Relaxed point defects in CaIn2As2 (R-3m)

Each is one defect in a periodic cell, named by the atoms that it adds and removes. Nearby atoms may have rearranged, and its site needn't be the most stable one. Unless it was free, the lattice is the bulk crystal's, which may come from another functional.

In in place of one As atom (As19Ca10In21, charge -1, atomic moments summing to 0.5 μB), relaxed in r2SCAN:
50
Lattice="4.1809 4.8277 8.8782 10.4522 -3.6207 0 6.2713 6.0346 -8.8782" pbc="T T T"
As 10.494 3.599 -7.101
As 14.655 3.603 -7.025
In 14.579 1.171 -5.795
In 8.424 4.796 -5.796
In 12.556 4.807 -5.843
In 6.247 1.219 -3.058
In 10.436 1.195 -3.072
In 12.6 4.83 -3.051
In 10.454 8.428 -3.051
In 14.537 1.139 -2.986
In 8.456 4.773 -2.995
In 16.754 4.958 -2.978
In 6.27 6.043 -1.965
As 10.479 -1.196 -1.838
As 4.112 2.326 -1.821
As 8.363 2.333 -1.833
As 12.456 2.423 -1.83
As 10.539 6.028 -1.827
As 14.624 6.126 -1.832
As 18.887 6.126 -1.826
Ca 14.564 3.655 -0.055
Ca 0.021 0.024 0.021
Ca 4.164 -0.025 -0.004
Ca 8.376 -0.027 -0.002
Ca 12.534 -0.003 -0.012
Ca 6.252 3.542 -0.045
Ca 10.424 3.623 -0.032
Ca 16.749 7.242 -0.034
Ca 8.427 7.294 -0.035
Ca 12.544 7.267 0.003
As 16.705 4.806 1.744
As 2.089 1.193 1.849
As 6.274 1.193 1.82
As 10.451 1.219 1.8
As 14.626 1.2 1.783
As 8.341 4.834 1.772
As 12.525 4.835 1.809
As 10.463 8.47 1.846
In 4.173 2.415 3.03
In 8.363 2.43 3.023
In 12.539 2.417 3.018
In 6.253 6.041 2.993
In 10.423 6.043 3.023
In 14.645 6.02 3.008
In 10.456 -1.181 3.094
In 8.349 2.46 5.821
In 12.579 2.458 5.815
In 6.242 5.998 5.796
As 6.249 3.624 7.038
As 10.46 3.632 7.032

As in place of one Ca atom (As21Ca9In20, charge +1), loosely relaxed in r2SCAN:
50
Lattice="4.1809 4.8277 8.8782 10.4522 -3.6207 0 6.2713 6.0346 -8.8782" pbc="T T T"
As 14.761 3.545 -7.081
As 10.448 3.574 -7.022
In 8.318 4.854 -5.892
In 12.476 4.862 -5.87
In 14.643 1.133 -5.819
In 6.26 1.212 -3.058
In 8.365 4.834 -3.099
In 12.586 4.793 -3.051
In 16.587 4.759 -3.066
In 10.429 1.218 -3.017
In 14.625 1.191 -3.036
In 10.542 8.488 -3.025
As 10.471 6.033 -1.903
As 4.181 2.416 -1.826
As 8.348 2.424 -1.844
As 12.531 2.396 -1.824
As 6.281 6.036 -1.82
As 14.633 6.043 -1.815
As 18.91 6.148 -1.771
As 10.413 -1.357 -1.748
Ca 4.174 0.005 0.004
Ca 8.337 0.015 -0.014
Ca 12.557 -0.021 0.013
Ca 6.271 3.621 0.009
Ca 10.438 3.632 -0.01
Ca 14.625 3.612 0.014
Ca 8.372 7.224 -0.007
Ca 16.712 7.244 0.011
Ca 12.522 7.253 -0.016
As 10.437 8.51 1.739
As 2.135 1.21 1.802
As 6.266 1.216 1.834
As 10.437 1.199 1.799
As 14.641 1.21 1.826
As 8.357 4.82 1.825
As 12.529 4.84 1.806
As 16.728 4.818 1.824
In 10.569 -1.187 2.998
In 12.523 2.418 2.98
In 14.626 5.968 3.041
In 10.433 6.064 3.008
In 4.146 2.431 3.068
In 8.364 2.409 3.052
In 6.267 6.032 3.061
In 8.333 2.448 5.838
In 12.49 2.471 5.756
In 6.275 5.989 5.862
As 6.283 3.637 7.121
As 10.432 3.626 7.056
As 14.109 1.336 8.775

As in place of one Ca atom (As21Ca9In20, charge -1), relaxed in r2SCAN:
50
Lattice="4.1809 4.8277 8.8782 10.4522 -3.6207 0 6.2713 6.0346 -8.8782" pbc="T T T"
As 10.457 3.618 -7.068
As 14.71 3.52 -6.695
In 8.318 4.843 -5.897
In 12.497 4.849 -5.83
In 14.689 1.009 -5.748
In 6.285 1.183 -3.057
In 10.462 1.257 -3.088
In 8.371 4.838 -3.091
In 14.653 1.168 -2.986
In 12.556 4.828 -3.033
In 16.699 4.87 -3.004
In 10.534 8.455 -3.036
As 10.462 -1.183 -1.947
As 4.207 2.377 -1.8
As 8.373 2.421 -1.845
As 12.556 2.412 -1.825
As 6.294 6.047 -1.822
As 10.454 6.017 -1.827
As 14.623 6.06 -1.81
As 18.872 6.053 -1.847
As 9.306 -2.948 -0.159
Ca 8.338 -0.072 -0.068
Ca 12.53 -0.062 -0.027
Ca 4.165 -0.014 -0.006
Ca 6.301 3.602 -0.006
Ca 10.465 3.603 -0.007
Ca 14.656 3.613 -0.002
Ca 8.404 7.253 -0.009
Ca 12.523 7.26 -0.002
Ca 16.763 7.312 -0.012
As 2.129 1.206 1.804
As 6.3 1.179 1.791
As 10.443 1.161 1.78
As 14.655 1.165 1.785
As 8.385 4.798 1.817
As 12.563 4.811 1.798
As 16.751 4.814 1.815
As 10.461 8.387 1.82
In 4.177 2.361 3.043
In 8.371 2.38 3.038
In 12.552 2.382 2.962
In 6.279 5.996 3.032
In 10.477 6.032 3.04
In 14.651 6.027 3.001
In 10.598 -1.193 3.089
In 12.498 2.428 5.749
In 8.263 2.462 5.829
In 6.296 5.991 5.84
As 10.406 3.602 7.007
As 6.244 3.644 7.121

As in place of one Ca atom (As21Ca9In20, charge -3), loosely relaxed in r2SCAN:
50
Lattice="4.1809 4.8277 8.8782 10.4522 -3.6207 0 6.2713 6.0346 -8.8782" pbc="T T T"
As 10.502 3.658 -7.083
As 14.541 3.664 -7.04
In 14.628 1.263 -5.842
In 8.444 4.863 -5.789
In 12.573 4.863 -5.772
In 16.538 4.805 -3.154
In 10.593 8.474 -3.062
In 10.469 1.237 -3.036
In 14.619 1.286 -3.036
In 8.395 4.915 -3.005
In 12.492 4.903 -2.971
In 6.283 1.184 -2.939
As 18.763 6.139 -2.573
As 10.463 -1.149 -1.852
As 4.177 2.465 -1.831
As 8.372 2.468 -1.794
As 12.531 2.456 -1.757
As 6.273 6.095 -1.783
As 14.605 6.082 -1.756
As 10.434 6.124 -1.738
As 19.78 6.139 -0.369
Ca 17.033 7.092 -0.128
Ca 8.411 -0.054 -0.013
Ca 4.166 0 -0.013
Ca 12.539 -0.05 0
Ca 6.271 3.645 0.01
Ca 10.453 3.661 0.02
Ca 14.634 3.675 0.028
Ca 12.333 7.518 0.067
Ca 8.378 7.202 0.213
As 6.314 1.201 1.731
As 2.137 1.196 1.823
As 10.497 1.187 1.776
As 14.646 1.193 1.815
As 12.536 4.947 1.752
As 8.37 4.778 1.916
As 16.685 4.831 1.91
As 10.499 8.386 2.185
In 10.43 -1.291 2.946
In 12.56 2.515 2.929
In 4.227 2.343 3.029
In 8.397 2.319 3.027
In 14.606 6.126 3.047
In 6.239 6.026 3.092
In 10.479 5.963 3.181
In 12.583 2.646 5.688
In 8.43 2.414 5.809
In 6.249 6.047 5.876
As 6.398 3.641 6.978
As 10.495 3.594 7.101

As in place of one Ca atom (As21Ca9In20, charge -2, atomic moments summing to 0.5 μB), loosely relaxed in r2SCAN:
50
Lattice="4.1809 4.8277 8.8782 10.4522 -3.6207 0 6.2713 6.0346 -8.8782" pbc="T T T"
As 10.519 3.646 -7.066
As 14.614 3.622 -7.067
In 14.631 1.239 -5.824
In 8.427 4.857 -5.837
In 12.596 4.851 -5.8
In 10.629 8.429 -3.155
In 16.605 4.801 -3.117
In 6.281 1.206 -2.974
In 10.472 1.211 -3.025
In 14.627 1.257 -3.021
In 8.398 4.888 -3.032
In 12.495 4.889 -2.995
As 18.851 6.104 -2.391
As 10.457 -1.16 -1.822
As 4.175 2.446 -1.818
As 8.376 2.463 -1.81
As 12.538 2.461 -1.777
As 6.281 6.071 -1.795
As 14.62 6.066 -1.794
As 10.43 6.125 -1.746
As 19.772 6.407 -0.136
Ca 16.86 7.153 -0.06
Ca 4.18 -0.002 -0.019
Ca 8.397 -0.031 -0.017
Ca 12.533 -0.023 0.004
Ca 6.282 3.639 0.01
Ca 10.447 3.665 0.017
Ca 14.637 3.652 0.024
Ca 12.51 7.359 0.045
Ca 8.345 7.293 0.103
As 6.321 1.197 1.734
As 2.111 1.185 1.777
As 10.47 1.206 1.808
As 14.649 1.192 1.811
As 12.54 4.899 1.788
As 8.364 4.824 1.871
As 16.693 4.823 1.9
As 10.498 8.408 2.01
In 10.459 -1.262 2.963
In 4.197 2.329 2.959
In 8.37 2.378 3.047
In 12.559 2.468 2.957
In 6.25 6.021 3.091
In 10.46 6.002 3.123
In 14.615 6.096 3.064
In 12.591 2.615 5.717
In 8.339 2.456 5.843
In 6.241 6.029 5.89
As 6.284 3.639 7.082
As 10.475 3.597 7.069

As in place of one In atom (As21Ca10In19, charge -2), loosely relaxed in r2SCAN:
50
Lattice="4.1809 4.8277 8.8782 10.4522 -3.6207 0 6.2713 6.0346 -8.8782" pbc="T T T"
Ca 16.738 2.437 -8.826
As 10.45 3.63 -7.016
As 14.655 3.643 -7.019
In 14.551 1.172 -5.871
In 8.367 4.867 -5.825
In 12.545 4.85 -5.843
In 6.239 1.205 -3.064
In 10.469 1.195 -3.071
In 14.643 1.182 -3.074
In 8.373 4.843 -3.035
In 12.549 4.845 -3.045
In 16.731 4.851 -3.039
In 10.508 8.466 -3.016
As 8.353 2.408 -1.865
As 10.435 -1.189 -1.791
As 4.16 2.405 -1.822
As 12.571 2.406 -1.84
As 6.262 6.043 -1.845
As 10.458 6.043 -1.811
As 14.624 6.051 -1.821
As 18.836 6.059 -1.828
Ca 10.531 3.56 -0.05
Ca 4.165 0.002 0.018
Ca 8.369 0.018 0.022
Ca 12.517 -0.037 0.022
Ca 6.268 3.646 -0.022
Ca 14.676 3.686 0.018
Ca 8.342 7.3 0.007
Ca 16.728 7.274 0.015
Ca 12.536 7.228 0.079
As 8.511 4.835 1.581
As 14.565 1.284 1.745
As 16.742 4.877 1.716
As 6.258 1.202 1.768
As 2.121 1.245 1.877
As 10.404 1.243 1.878
As 12.55 4.842 1.852
As 10.457 8.478 1.856
In 10.473 -1.162 3.046
In 12.508 2.427 3.041
In 10.411 6.038 3.011
In 14.729 5.976 3.005
In 4.318 2.563 3.069
In 8.181 2.606 3.058
As 6.292 5.088 3.158
In 12.554 2.436 5.838
In 6.225 5.966 5.76
In 8.325 2.442 5.856
As 10.451 3.641 7.056
As 6.272 3.585 7.208

As in place of one In atom (As21Ca10In19, charge -4), loosely relaxed in r2SCAN:
50
Lattice="4.1809 4.8277 8.8782 10.4522 -3.6207 0 6.2713 6.0346 -8.8782" pbc="T T T"
Ca 16.698 2.408 -8.79
As 10.433 3.62 -6.997
As 14.58 3.646 -7.013
In 14.526 1.15 -5.889
In 8.298 4.881 -5.879
In 12.504 4.929 -5.844
In 6.106 1.141 -3.152
In 10.406 1.145 -3.103
In 14.643 1.123 -3.093
In 8.342 4.802 -3.088
In 12.55 4.838 -3.069
In 16.685 4.849 -3.072
In 10.502 8.513 -3.032
As 8.285 2.365 -1.941
As 12.557 2.363 -1.941
As 6.245 6.032 -1.898
As 10.438 6.055 -1.899
As 4.183 2.412 -1.754
As 14.595 5.997 -1.779
As 18.786 6.043 -1.829
As 10.301 -1.202 -1.741
Ca 10.577 3.507 -0.206
Ca 12.411 -0.12 -0.023
Ca 14.682 3.627 0.035
Ca 6.228 3.697 0.021
Ca 8.314 7.247 -0.024
Ca 16.691 7.262 0.013
Ca 4.14 0.062 0.144
Ca 8.272 0.081 0.079
Ca 12.515 7.176 0.099
As 8.592 4.702 1.335
As 14.384 1.194 1.485
As 16.737 4.856 1.692
As 10.395 1.219 1.823
As 12.542 4.806 1.822
As 10.4 8.42 1.828
As 2.052 1.214 1.854
As 6.244 1.327 1.886
In 10.311 5.941 2.923
In 10.467 -1.19 3.001
In 12.564 2.35 2.961
In 14.715 5.932 2.976
In 8.362 2.613 3.067
In 5.073 3.442 3.365
As 7.011 5.245 3.694
In 12.485 2.413 5.795
In 8.301 2.434 5.865
In 6.168 5.952 5.996
As 10.413 3.646 7.077
As 6.284 3.533 7.34

As in place of one In atom (As21Ca10In19, charge -6), loosely relaxed in r2SCAN:
50
Lattice="4.1809 4.8277 8.8782 10.4522 -3.6207 0 6.2713 6.0346 -8.8782" pbc="T T T"
As 10.414 3.607 -7.029
As 14.572 3.49 -6.948
In 12.523 4.784 -5.874
In 8.299 4.785 -5.837
In 14.344 0.541 -5.745
In 10.428 1.076 -3.114
In 6.153 1.257 -3.09
In 16.729 4.837 -3.056
In 12.519 4.863 -3.096
In 10.415 8.611 -3.124
In 14.623 1.161 -3.037
In 8.399 4.795 -3.042
As 8.36 2.389 -1.881
As 12.508 2.416 -1.911
As 6.299 6.014 -1.887
As 10.464 6.107 -1.89
As 14.597 6.091 -1.891
As 18.781 6.057 -1.858
As 10.17 -1.224 -1.724
As 4.227 2.472 -1.65
Ca 16.709 7.499 -0.182
Ca 14.655 3.55 -0.081
Ca 12.286 -0.022 -0.034
Ca 10.537 3.517 0.013
Ca 8.365 7.195 -0.027
Ca 20.766 7.226 0.048
Ca 6.384 3.625 0.053
Ca 12.567 7.155 0.094
Ca 8.287 0.006 0.163
Ca 4.067 0.083 0.166
As 16.716 5.104 1.2
As 14.517 1.017 1.321
As 8.489 4.778 1.634
As 12.686 4.672 1.815
As 10.427 8.346 1.843
As 1.972 1.195 1.898
As 6.244 1.225 1.923
As 10.42 1.218 1.88
In 4.121 2.582 2.925
In 10.307 -1.144 3.025
In 8.406 2.519 3.017
In 10.536 5.804 2.974
In 14.859 5.798 2.963
In 14.211 2.524 3.472
As 6.379 6.81 3.733
In 12.012 2.35 5.34
In 8.365 2.581 5.848
In 6.17 6.11 6.14
As 6.194 3.581 7.187
As 10.272 3.875 7.274

As in place of one In atom (As21Ca10In19, charge -1, atomic moments summing to 0.5 μB), relaxed in r2SCAN:
50
Lattice="4.1809 4.8277 8.8782 10.4522 -3.6207 0 6.2713 6.0346 -8.8782" pbc="T T T"
As 10.441 3.638 -7.04
As 14.648 3.649 -7.039
In 14.547 1.182 -5.879
In 8.358 4.85 -5.834
In 12.535 4.837 -5.843
In 6.27 1.213 -3.05
In 10.47 1.234 -3.072
In 14.637 1.23 -3.084
In 12.539 4.849 -3.04
In 8.364 4.857 -3.041
In 16.725 4.861 -3.043
In 10.479 8.463 -3.038
As 4.169 2.429 -1.853
As 10.457 -1.169 -1.82
As 8.362 2.432 -1.843
As 12.563 2.428 -1.812
As 6.261 6.06 -1.843
As 10.442 6.052 -1.806
As 14.621 6.065 -1.836
As 18.826 6.064 -1.835
Ca 10.448 -3.6 0.017
Ca 4.173 0 -0.005
Ca 8.37 0.02 0.006
Ca 12.561 -0.015 0.009
Ca 10.488 3.6 -0.017
Ca 6.275 3.651 -0.032
Ca 14.673 3.697 0.016
Ca 16.72 7.248 0.032
Ca 8.325 7.303 0.016
Ca 12.53 7.259 0.034
As 8.397 4.859 1.742
As 2.089 1.221 1.824
As 6.267 1.201 1.78
As 10.483 1.218 1.832
As 14.666 1.281 1.841
As 16.726 4.835 1.766
As 12.533 4.857 1.833
As 10.448 8.477 1.84
In 10.462 -1.183 3.042
In 4.215 2.439 3.038
In 8.321 2.459 3.029
In 14.71 6 3.001
In 10.428 6.063 3.033
In 12.547 2.457 3.053
As 6.289 4.881 3.3
In 8.346 2.448 5.834
In 12.551 2.445 5.846
In 6.246 6.053 5.775
As 6.268 3.625 7.11
As 10.453 3.643 7.056

As in place of one In atom (As21Ca10In19, charge -3, atomic moments summing to 0.5 μB), loosely relaxed in r2SCAN:
50
Lattice="4.1809 4.8277 8.8782 10.4522 -3.6207 0 6.2713 6.0346 -8.8782" pbc="T T T"
Ca 16.706 2.42 -8.781
As 10.429 3.612 -7.01
As 14.598 3.647 -7.009
In 14.519 1.154 -5.893
In 8.321 4.882 -5.872
In 12.5 4.885 -5.843
In 14.628 1.145 -3.092
In 6.203 1.181 -3.112
In 10.43 1.162 -3.093
In 8.349 4.819 -3.08
In 12.527 4.844 -3.064
In 16.706 4.854 -3.068
In 10.468 8.469 -2.988
As 8.319 2.388 -1.898
As 12.548 2.389 -1.903
As 6.244 6.035 -1.89
As 14.598 6.067 -1.854
As 10.347 -1.196 -1.757
As 4.194 2.399 -1.788
As 10.431 6.036 -1.839
As 18.794 6.042 -1.809
Ca 10.542 3.532 -0.114
Ca 12.472 -0.11 -0.016
Ca 6.243 3.675 -0.001
Ca 14.658 3.663 -0.022
Ca 8.309 7.23 0.02
Ca 16.7 7.285 -0.007
Ca 4.149 0.036 0.115
Ca 8.322 0.043 0.063
Ca 12.522 7.195 0.091
As 14.467 1.244 1.514
As 8.518 4.716 1.528
As 16.72 4.885 1.667
As 10.461 1.185 1.827
As 6.271 1.273 1.845
As 12.537 4.812 1.829
As 10.41 8.428 1.842
As 2.091 1.216 1.853
In 10.492 -1.223 3.015
In 12.601 2.36 2.977
In 8.407 2.497 3.009
In 14.708 5.941 2.984
In 10.358 5.971 2.963
In 4.956 3.169 3.327
As 6.486 5.393 3.49
In 12.525 2.406 5.804
In 8.293 2.495 5.832
In 6.209 5.951 5.983
As 10.433 3.648 7.05
As 6.273 3.554 7.294

As in place of one In atom (As21Ca10In19, charge -5, atomic moments summing to 0.5 μB), loosely relaxed in r2SCAN:
50
Lattice="4.1809 4.8277 8.8782 10.4522 -3.6207 0 6.2713 6.0346 -8.8782" pbc="T T T"
Ca 16.623 2.352 -8.773
As 10.406 3.722 -7.168
As 14.55 3.483 -6.976
In 8.302 4.796 -5.853
In 12.512 4.772 -5.878
In 14.221 0.506 -5.746
In 10.409 1.028 -3.157
In 14.593 1.194 -3.07
In 6.224 1.302 -3.093
In 12.476 4.814 -3.092
In 16.716 4.811 -3.085
In 10.45 8.51 -3.115
In 8.38 4.756 -3.04
As 12.457 2.379 -1.891
As 6.277 6.002 -1.896
As 14.573 6.044 -1.905
As 18.802 6.008 -1.856
As 10.434 6.068 -1.86
As 8.367 2.378 -1.812
As 4.244 2.477 -1.665
As 10.288 -1.226 -1.558
Ca 16.706 7.449 -0.204
Ca 14.582 3.523 -0.107
Ca 12.349 0.004 0.049
Ca 4.159 0.066 -0.01
Ca 8.329 7.19 0.011
Ca 10.514 3.519 0.069
Ca 6.335 3.664 0.095
Ca 12.536 7.174 0.055
Ca 8.322 0 0.191
As 16.627 5.05 1.182
As 14.495 1.081 1.494
As 8.454 4.799 1.684
As 10.402 8.375 1.849
As 2.026 1.176 1.858
As 6.219 1.199 1.861
As 10.434 1.226 1.935
As 12.667 4.782 1.851
In 4.124 2.536 2.943
In 14.847 6.085 2.873
In 10.325 -1.186 2.992
In 8.359 2.482 2.97
In 10.472 5.904 2.978
In 14.056 2.85 3.387
As 6.269 6.709 3.75
In 12.543 2.395 5.728
In 8.275 2.479 5.776
In 6.209 6.1 6.172
As 10.416 3.705 6.946
As 6.213 3.565 7.171

As in place of one In atom (As39Ca19In37, charge +2), relaxed in r2SCAN:
95
Lattice="4.1809 -9.6553 8.8782 -10.4522 -6.0346 8.8782 4.1809 -12.0691 -8.8782" pbc="T T T"
In 2.095 -13.278 -5.815
In 4.178 -16.895 -3.029
In 2.091 -13.275 -3.028
In 0.002 -9.657 -3.028
In 2.12 -6.055 -3.008
As -2.083 -15.683 -1.812
As 2.086 -15.683 -1.811
As -0.005 -12.07 -1.815
As 4.177 -12.059 -1.803
As 2.098 -8.454 -1.799
Ca -6.269 -18.093 0.03
Ca -2.071 -18.087 0.015
Ca 2.084 -18.101 0.022
Ca 6.271 -18.097 0.015
Ca -4.179 -14.47 0.016
Ca -0.022 -14.491 -0.025
Ca 4.181 -14.499 -0.019
Ca -2.102 -10.868 0.008
Ca 2.067 -10.859 -0.01
Ca -0.007 -7.258 0.003
As -2.098 -20.502 1.836
As 6.27 -20.529 1.83
As -4.177 -16.891 1.833
As 0.013 -16.856 1.84
As 4.185 -16.903 1.842
As -2.06 -13.276 1.838
As -6.277 -13.241 1.84
As -4.224 -9.664 1.833
As -0.023 -9.654 1.838
As 2.102 -6.068 1.825
As -2.086 -6.036 1.827
As 0.003 -2.426 1.841
As 2.082 -20.523 1.852
As 2.207 -13.208 1.976
In -6.28 -15.68 3.043
As 4.177 -12.068 3.021
In 2.081 -22.94 3.054
In -4.191 -19.299 3.06
In -0.002 -19.286 3.057
In 4.181 -19.327 3.063
In -2.09 -15.679 3.068
In 2.122 -15.722 3.099
In -4.171 -12.063 3.066
In -0.024 -12.021 3.096
In 2.023 -8.451 3.097
In -2.131 -8.436 3.057
In -4.168 -4.813 3.051
In 0.004 -4.841 3.06
In -2.095 -22.92 5.84
In 2.089 -22.934 5.838
In -4.187 -19.306 5.847
In -0.003 -19.306 5.842
In -6.269 -15.695 5.837
In -2.094 -8.446 5.847
In -4.176 -4.831 5.841
In -2.103 -15.696 5.854
In 2.054 -15.711 5.868
In -4.17 -12.075 5.852
In -0.036 -12.086 5.866
In 4.178 -12.069 5.905
In -6.234 -8.458 5.863
In 2.084 -8.403 5.869
As -0.002 -21.719 7.05
As 4.18 -14.466 6.992
As 2.101 -10.861 6.991
As -8.373 -7.246 6.993
As -2.092 -25.326 7.07
As -4.183 -21.716 7.065
As -2.096 -18.104 7.07
As 2.091 -18.109 7.072
As -4.192 -14.483 7.071
As -0.014 -14.483 7.073
As -6.263 -10.86 7.07
As -2.097 -10.85 7.075
As -4.177 -7.23 7.078
As -0.014 -7.231 7.075
Ca -2.07 -20.53 8.84
Ca -4.17 -16.889 8.866
Ca -0.003 -16.903 8.889
Ca -6.266 -13.252 8.856
Ca -2.1 -13.267 8.894
Ca 2.075 -13.278 8.907
Ca -8.354 -9.659 8.91
Ca -4.182 -9.651 8.908
Ca -0.022 -9.642 8.891
As -2.092 -15.685 10.715
As -4.208 -12.101 10.722
As 0.003 -12.06 10.711
As -4.299 -19.246 10.868
As -6.285 -15.835 10.865
In -6.282 -10.853 11.933
In -4.205 -21.766 11.98
In -2.076 -18.056 11.971
In -4.137 -14.487 11.975
In -4.185 -14.446 14.745

One Ca vacancy (As38Ca18In38, charge -2), relaxed in r2SCAN:
94
Lattice="4.1809 -9.6553 8.8782 -10.4522 -6.0346 8.8782 4.1809 -12.0691 -8.8782" pbc="T T T"
In 2.127 -13.252 -5.877
In 2.093 -13.279 -3.077
In -0.016 -9.643 -3.051
In 4.188 -16.922 -3.044
In 2.09 -6.029 -3.041
As -2.089 -15.686 -1.84
As 2.089 -15.687 -1.83
As 0.002 -12.066 -1.831
As 4.18 -12.067 -1.834
As 2.093 -8.446 -1.829
Ca -2.138 -18.096 -0.002
Ca 2.087 -18.105 -0.001
Ca 6.291 -18.144 -0.006
Ca -4.21 -14.53 -0.005
Ca -0.002 -14.484 0
Ca 4.185 -14.489 -0.008
Ca -2.092 -10.873 -0.005
Ca 2.094 -10.862 0.001
Ca 0.002 -7.234 0.007
As -2.088 -20.502 1.821
As 2.092 -20.514 1.832
As 6.263 -20.517 1.81
As -4.169 -16.89 1.821
As -0.005 -16.892 1.83
As 4.177 -16.902 1.832
As -6.273 -13.281 1.833
As -2.104 -13.292 1.807
As 2.093 -13.278 1.828
As -4.172 -9.666 1.817
As 0.002 -9.663 1.829
As -2.085 -6.035 1.833
As 2.087 -6.035 1.832
As 0 -2.429 1.822
In 2.086 -22.921 3.043
In -4.219 -19.284 3.004
In 0.001 -19.302 3.042
In 4.227 -19.335 3.043
In -6.274 -15.735 3
In 2.085 -15.692 3.042
In -4.178 -12.078 3.042
In -0.029 -12.087 3.043
In -2.088 -8.443 3.044
In -4.176 -4.829 3.044
In -2.133 -15.709 3.053
In 4.176 -12.064 3.078
In 2.085 -8.437 3.075
In 0.002 -4.779 3.053
In -2.095 -22.978 5.827
In 2.083 -22.929 5.835
In -4.178 -19.321 5.804
In -0.005 -19.314 5.836
In -6.269 -15.693 5.801
In -2.064 -15.67 5.837
In 2.085 -15.679 5.837
In -4.179 -12.065 5.837
In 0.04 -12.048 5.827
In -2.094 -8.456 5.837
In -6.32 -8.423 5.835
In -4.18 -4.836 5.836
In 4.18 -12.023 5.878
In 2.127 -8.473 5.876
As -4.18 -21.722 7.047
As -0.008 -21.722 7.046
As 4.18 -14.476 7.046
As -6.271 -10.856 7.047
As -2.089 -10.866 7.049
As -4.186 -7.244 7.047
As -2.093 -25.329 7.057
As -2.095 -18.094 7.05
As 2.079 -18.091 7.062
As -4.186 -14.48 7.05
As 0.011 -14.465 7.072
As 2.076 -10.868 7.058
As -0.005 -7.255 7.058
As -8.356 -7.242 7.069
Ca -2.096 -20.523 8.872
Ca -4.187 -16.895 8.878
Ca -0.001 -16.885 8.884
Ca -6.278 -13.269 8.887
Ca -2.091 -13.274 8.879
Ca 2.118 -13.227 8.885
Ca -4.181 -9.652 8.88
Ca 0.045 -9.662 8.88
Ca -8.384 -9.613 8.886
As -4.186 -19.312 10.708
As -6.274 -15.69 10.713
As -2.096 -15.692 10.711
As -4.182 -12.07 10.709
As -0.004 -12.071 10.72
In -4.183 -21.728 11.92
In -2.077 -18.114 11.929
In -6.281 -10.835 11.923
In -4.186 -14.479 11.956
In -4.22 -14.506 14.756

Ca in place of one In atom (As38Ca20In37, charge -1), relaxed in r2SCAN:
95
Lattice="4.1809 -9.6553 8.8782 -10.4522 -6.0346 8.8782 4.1809 -12.0691 -8.8782" pbc="T T T"
Ca 4.178 -12.067 -8.853
In 2.077 -13.272 -5.831
In 4.18 -16.911 -3.052
In -0.01 -9.643 -3.054
In 2.05 -5.994 -3.052
In 2.087 -13.278 -3.048
As -2.122 -15.7 -1.853
As 2.078 -8.425 -1.858
As 2.085 -15.695 -1.847
As -0.012 -12.06 -1.85
As 4.182 -12.066 -1.847
As 0 -4.882 -1.694
Ca -2.069 -18.093 0.041
Ca 2.089 -18.096 -0.007
Ca 6.268 -18.104 0
Ca -4.188 -14.492 0.01
Ca -0.045 -14.503 -0.034
Ca 4.182 -14.5 -0.036
Ca -2.082 -10.859 0.006
Ca 2.073 -10.849 -0.045
Ca 0.004 -7.271 0.051
As 1.997 -13.326 1.672
As -2.083 -20.53 1.847
As 2.077 -20.505 1.83
As -4.179 -16.895 1.848
As 4.177 -16.891 1.821
As -6.281 -13.287 1.839
As -2.104 -13.269 1.836
As 0.009 -9.674 1.847
As -4.166 -9.643 1.837
As -2.102 -6.043 1.849
As -0.004 -2.411 1.849
As 6.266 -20.506 1.85
As 0.014 -16.903 1.852
As 2.09 -6.036 1.863
In 2.08 -22.922 3.039
In -4.177 -19.31 3.049
In 4.169 -19.288 3.043
In -2.085 -15.679 3.041
In 2.096 -15.637 3.031
In -4.192 -12.06 3.038
In 0.032 -12.1 3.037
Ca 4.18 -12.06 2.971
In 2.136 -8.474 3.036
In -0.006 -4.828 3.048
In -0.008 -19.308 3.057
In -6.268 -15.682 3.061
In -2.077 -8.458 3.057
In -4.199 -4.837 3.056
In -2.079 -22.95 5.837
In 2.091 -22.942 5.819
In -4.169 -19.311 5.833
In 0.013 -19.314 5.836
In -6.272 -15.677 5.839
In -2.07 -15.675 5.821
In 2.127 -15.663 5.843
In -4.187 -12.051 5.821
In 0.038 -12.054 5.847
In 2.094 -8.494 5.846
In -6.315 -8.418 5.828
In -2.091 -8.449 5.842
In -4.191 -4.838 5.838
In 4.172 -12.072 5.945
As -4.175 -21.732 7.03
As 0.018 -21.734 7.046
As -2.076 -18.089 7.032
As 2.089 -18.093 7.049
As -4.169 -14.465 7.027
As -2.092 -10.863 7.044
As -6.282 -10.834 7.027
As -4.19 -7.243 7.046
As 0.004 -7.243 7.048
As -2.092 -25.351 7.055
As 0.009 -14.476 7.051
As 2.04 -10.83 7.186
As -8.317 -7.211 7.181
Ca -2.05 -20.535 8.849
Ca -4.164 -16.88 8.835
Ca -6.279 -13.224 8.833
Ca 0.002 -16.89 8.879
Ca -2.089 -13.276 8.874
Ca 2.089 -13.276 8.902
Ca -8.365 -9.653 8.902
Ca -4.188 -9.654 8.873
Ca -0.027 -9.643 8.921
As -4.091 -19.357 10.547
As -6.274 -15.58 10.538
As -2.093 -15.69 10.699
As -4.173 -12.068 10.707
As -0.012 -12.081 10.723
In -4.187 -21.673 11.896
In -2.123 -18.118 11.896
In -4.224 -14.504 11.893
In -6.261 -10.87 11.934
In -4.207 -14.538 14.707
